Relaxed structures: Ag9In4 with Bi on 3 of 16 In sites

The cell and atoms relaxed within their starting symmetry. The learned potential PET-MAD chose the sites of any additives.

The crystal (Ag36Bi3In13), relaxed in r2SCAN:
52
Lattice="10.0208 -0.0242 0.0086 -0.024 10.0516 -0.0333 0.0087 -0.0335 10.0199" pbc="T T T"
Ag 6.466 0.036 0.014
Ag 0.05 3.588 0.03
Ag 3.546 0.094 0.051
Bi 6.708 7.014 0.291
In 3.105 2.976 0.387
Ag 1.006 1.036 1.023
Ag 8.959 8.994 0.975
Ag 5.054 4.729 1.488
Ag 1.707 8.342 1.739
Ag 8.273 1.686 1.782
Ag 8.06 4.621 1.752
Ag 1.88 5.298 1.767
Ag 5.292 1.626 2.037
Ag 4.718 8.576 2.048
In 9.606 6.792 2.851
In 0.345 3.197 2.979
In 2.912 0.387 3.252
Ag 3.294 3.305 3.317
In 7.073 9.664 3.273
Ag 6.663 6.691 3.37
Ag 0.008 0.014 3.545
In 3.774 6.295 3.657
In 6.235 3.767 3.871
Ag 8.361 1.963 4.709
Ag 1.562 8.006 4.657
Ag 8.648 4.949 4.899
Ag 4.893 8.631 4.929
Ag 5.018 1.412 5.013
Ag 1.466 5.018 4.976
Ag 8.537 8.014 5.193
Ag 1.645 2.02 5.293
In 3.819 3.787 6.161
Ag 10.007 0.025 6.458
Bi 6.32 6.346 6.474
Ag 3.272 6.736 6.593
In 2.841 9.731 6.63
In 7.1 0.317 6.729
Ag 6.769 3.238 6.75
In 9.679 3.181 7.012
In 0.338 6.747 7.035
Ag 5.144 8.711 7.921
Ag 4.705 1.612 7.997
Ag 1.935 4.63 8.199
Ag 8.297 8.295 8.171
Ag 1.745 1.719 8.259
Ag 8.192 5.1 8.472
Ag 4.89 4.548 8.646
Ag 1.035 9.005 8.908
Ag 8.987 1.009 8.98
In 6.835 2.854 9.724
Bi 3.301 6.977 9.651
Ag 0.084 6.48 9.972
